Relaxed structures: F-43m YPtSb(100) on Fm-3m LiI(100)

4 cells of YPtSb(100) on 5 of LiI(100), with [01-1] along [01-3]; the film is strained by +1.7% and +1.7% in the plane and −1.2% along its normal. The learned potential PET-MAD placed the film on the substrate, for up to three pairs of terminations. DFT then relaxed up to 6 Å on each side of the interface, with the rest of the substrate held and the rest of the film rigid, and the same atoms of each slab alone.

The interface (35 I, 35 Li, 28 Pt, 28 Sb and 28 Y atoms), relaxed in r2SCAN+rVV10:
154
Lattice="4.2215 8.443 0 -8.443 4.2215 0 0 0 56" pbc="T T F"
I -2.106 2.107 7.029
I -6.327 6.328 7.029
I -2.106 6.328 7.029
I 2.116 6.328 7.029
I -2.106 10.55 7.029
Li -8.438 4.223 7.294
Li -4.216 4.223 7.294
Li 0.005 4.223 7.294
Li -4.216 8.444 7.294
Li 0.005 8.444 7.294
Li -2.097 2.118 9.957
Li -6.319 6.339 9.957
Li -2.097 6.339 9.957
Li 2.124 6.339 9.957
Li -2.097 10.561 9.957
I -8.44 4.219 10.089
I -4.218 4.219 10.089
I 0.003 4.219 10.089
I -4.218 8.441 10.089
I 0.003 8.441 10.089
Li 0 0 13.007
I -2.111 2.111 13.007
Li -4.221 4.221 13.007
Li 0 4.221 13.007
I -6.332 6.332 13.007
I -2.111 6.332 13.007
I 2.111 6.332 13.007
Li -4.221 8.443 13.007
Li 0 8.443 13.007
I -2.111 10.554 13.007
I 0 0 15.992
Li -2.111 2.111 15.992
I -4.221 4.221 15.992
I 0 4.221 15.992
Li -6.332 6.332 15.992
Li -2.111 6.332 15.992
Li 2.111 6.332 15.992
I -4.221 8.443 15.992
I 0 8.443 15.992
Li -2.111 10.554 15.992
Li 0 0 18.977
I -2.111 2.111 18.977
Li -4.221 4.221 18.977
Li 0 4.221 18.977
I -6.332 6.332 18.977
I -2.111 6.332 18.977
I 2.111 6.332 18.977
Li -4.221 8.443 18.977
Li 0 8.443 18.977
I -2.111 10.554 18.977
Li -2.016 2.054 21.905
I -4.265 4.167 21.902
I 0.035 4.283 21.88
Li -2.222 6.375 21.923
Li 2.175 6.387 21.907
Li -2.171 10.514 21.852
Li -6.321 6.353 21.986
I -0.016 8.44 21.962
I -4.24 8.492 21.99
I -4.182 12.625 21.989
Li -0.052 4.278 24.624
Li -4.19 4.051 24.68
I -2.017 2.158 24.781
I -2.231 6.203 24.846
Li -0.16 8.307 24.783
I -6.324 6.394 24.907
I 2.03 6.534 25.192
I -2.033 10.418 25.244
Li -8.153 4.289 25.342
Li -4.593 8.523 25.465
Pt -0.983 1.248 27.374
Pt -3.038 7.535 27.388
Sb -7.28 4.395 28.528
Y 2.155 7.425 28.499
Sb -5.187 8.611 28.541
Y -1.946 9.811 28.516
Sb -3.13 2.339 28.591
Y 0.146 3.424 28.613
Y -4.17 5.365 28.605
Sb -0.872 6.478 28.592
Pt -2.005 4.404 30.24
Pt -6.232 6.506 30.21
Pt 0.108 8.623 30.196
Pt -4.122 10.732 30.157
Y -3.062 2.28 31.809
Sb 0.109 3.352 31.812
Y -7.3 4.392 31.794
Sb -4.123 5.45 31.81
Y -0.95 6.527 31.809
Sb 2.214 7.562 31.774
Y -5.158 8.625 31.796
Sb -2.005 9.683 31.777
Pt -0.951 1.235 33.415
Pt -5.172 3.346 33.415
Pt 1.16 5.456 33.415
Pt -3.061 7.567 33.415
Sb -3.064 2.29 35.035
Y 0.103 3.345 35.035
Sb -7.286 4.401 35.035
Y -4.119 5.456 35.035
Sb -0.953 6.512 35.035
Y 2.213 7.567 35.035
Sb -5.175 8.622 35.035
Y -2.008 9.678 35.035
Pt -2.006 4.401 36.657
Pt -6.227 6.512 36.657
Pt 0.105 8.622 36.657
Pt -4.117 10.733 36.657
Y -3.064 2.29 38.276
Sb 0.102 3.345 38.277
Y -7.285 4.401 38.276
Sb -4.119 5.456 38.277
Y -0.953 6.511 38.276
Sb 2.213 7.567 38.277
Y -5.174 8.622 38.276
Sb -2.009 9.678 38.277
Pt -0.951 1.235 39.898
Pt -5.172 3.346 39.898
Pt 1.16 5.456 39.898
Pt -3.061 7.567 39.898
Sb -3.064 2.29 41.519
Y 0.103 3.345 41.518
Sb -7.286 4.401 41.519
Y -4.119 5.456 41.518
Sb -0.953 6.512 41.519
Y 2.213 7.567 41.518
Sb -5.175 8.622 41.519
Y -2.008 9.678 41.518
Pt -2.006 4.401 43.14
Pt -6.227 6.512 43.14
Pt 0.105 8.622 43.14
Pt -4.117 10.733 43.14
Y -3.062 2.292 44.74
Sb 0.102 3.346 44.74
Y -7.285 4.4 44.741
Sb -4.118 5.456 44.741
Y -0.953 6.51 44.741
Sb 2.214 7.566 44.741
Y -5.173 8.624 44.74
Sb -2.008 9.678 44.74
Pt -0.953 1.234 46.365
Pt -5.174 3.345 46.364
Pt 1.158 5.456 46.364
Pt -3.063 7.566 46.365
Y -4.008 5.4 47.949
Y 2.325 7.511 47.949
Sb -3.038 2.349 48.019
Y -0.017 3.405 47.951
Sb -7.318 4.339 48.018
Sb -0.986 6.45 48.018
Sb -5.148 8.681 48.019
Y -2.127 9.737 47.951
Pt -6.237 6.508 49.021
Pt 0.095 8.618 49.021

The strained slab of F-43m YPtSb(100) alone (28 Pt, 28 Sb and 28 Y atoms), relaxed in r2SCAN+rVV10:
84
Lattice="4.2215 8.443 0 -8.443 4.2215 0 0 0 34.56" pbc="T T F"
Pt -0.949 1.225 6.566
Pt -3.06 7.558 6.566
Sb -3.132 2.317 7.519
Sb -7.209 4.355 7.518
Sb -0.876 6.466 7.518
Sb -5.242 8.649 7.519
Y 0.17 3.462 7.594
Y -4.177 5.321 7.594
Y 2.155 7.432 7.594
Y -1.941 9.794 7.594
Pt -2.005 4.391 9.221
Pt -6.226 6.502 9.221
Pt 0.106 8.613 9.221
Pt -4.116 10.723 9.221
Y -3.054 2.277 10.795
Sb 0.107 3.338 10.801
Y -7.288 4.394 10.795
Sb -4.117 5.442 10.801
Y -0.956 6.504 10.795
Sb 2.215 7.553 10.801
Y -5.165 8.609 10.795
Sb -2.003 9.67 10.801
Pt -0.95 1.223 12.416
Pt -5.172 3.334 12.416
Pt 1.161 5.445 12.416
Pt -3.061 7.555 12.416
Sb -3.064 2.278 14.037
Y 0.103 3.334 14.036
Sb -7.285 4.389 14.037
Y -4.119 5.444 14.036
Sb -0.953 6.5 14.037
Y 2.214 7.555 14.036
Sb -5.174 8.611 14.037
Y -2.008 9.666 14.036
Pt -2.005 4.389 15.658
Pt -6.227 6.5 15.658
Pt 0.105 8.611 15.658
Pt -4.116 10.721 15.658
Y -3.063 2.278 17.278
Sb 0.102 3.334 17.279
Y -7.285 4.389 17.278
Sb -4.119 5.444 17.279
Y -0.953 6.5 17.278
Sb 2.213 7.555 17.279
Y -5.174 8.611 17.278
Sb -2.008 9.666 17.279
Pt -0.95 1.223 18.9
Pt -5.172 3.334 18.9
Pt 1.161 5.445 18.9
Pt -3.061 7.555 18.9
Sb -3.064 2.278 20.52
Y 0.103 3.334 20.52
Sb -7.285 4.389 20.52
Y -4.119 5.444 20.52
Sb -0.953 6.5 20.52
Y 2.214 7.555 20.52
Sb -5.174 8.611 20.52
Y -2.008 9.666 20.52
Pt -2.005 4.389 22.142
Pt -6.227 6.5 22.142
Pt 0.105 8.611 22.142
Pt -4.116 10.721 22.142
Y -3.061 2.28 23.742
Sb 0.103 3.334 23.742
Y -7.285 4.388 23.742
Sb -4.117 5.444 23.742
Y -0.953 6.499 23.742
Sb 2.215 7.555 23.742
Y -5.172 8.612 23.742
Sb -2.008 9.666 23.742
Pt -0.952 1.222 25.367
Pt -5.174 3.333 25.365
Pt 1.158 5.444 25.365
Pt -3.063 7.554 25.367
Sb -3.037 2.337 27.021
Y -0.016 3.393 26.952
Sb -7.317 4.327 27.02
Y -4.007 5.388 26.951
Sb -0.985 6.438 27.02
Y 2.325 7.499 26.951
Sb -5.148 8.669 27.021
Y -2.127 9.725 26.952
Pt -6.237 6.496 28.022
Pt 0.095 8.607 28.022
